Relaxed point defects in ScTi6Hf2N11 (C2/m)

Each is one defect in a periodic cell, named by the atoms that it adds and removes. Nearby atoms may have rearranged, and its site needn't be the most stable one. Unless it was free, the lattice is the bulk crystal's, which may come from another functional.

One interstitial He atom (HeHf4N22Sc2Ti12), relaxed in r2SCAN with the lattice free:
41
Lattice="-4.9785 1.4796 0.0349 -0.0057 -5.9376 -0.0007 2.1375 -1.4806 14.1639" pbc="T T T"
N -3.324 -0.045 0.534
N -3.475 -2.956 0.662
He -0.347 -1.471 0.938
Ti -2.282 -4.465 1.428
Ti -2.496 -1.503 1.646
N -1.035 -2.997 2.048
N -1.025 0.038 2.07
N -3.385 -4.466 3.302
Hf -0.014 -4.457 3.345
N -3.398 -1.475 3.32
Hf -0.014 -1.471 3.429
N -1.113 -2.971 4.671
N -1.11 0.01 4.674
Ti -2.577 -4.451 5.009
Ti -2.533 -1.486 5.118
N -3.809 -2.974 5.823
N -3.813 0.002 5.811
Ti -0.162 -5.931 6.4
Ti -0.165 -2.975 6.401
N -1.468 -4.451 7.145
N -1.5 -1.485 7.089
Ti -2.78 -2.969 7.86
Ti -2.784 0.003 7.868
N 0.834 -5.938 8.355
N 0.834 -2.961 8.356
Ti -0.377 -4.449 9.154
Ti -0.381 -1.483 9.207
N -1.846 -5.947 9.583
N -1.837 -2.963 9.586
Hf -2.859 -4.458 10.929
N 0.498 -4.486 10.862
N 0.502 -1.449 10.866
Hf -2.938 -1.483 11.05
N -1.769 -5.911 12.212
N -1.756 -3.001 12.21
Ti -0.371 -4.444 12.638
Ti -0.377 -1.504 12.725
N 0.925 -2.968 13.141
N 0.808 -5.933 13.475
Sc -2.733 -5.913 14.109
Sc -2.755 -2.989 14.094
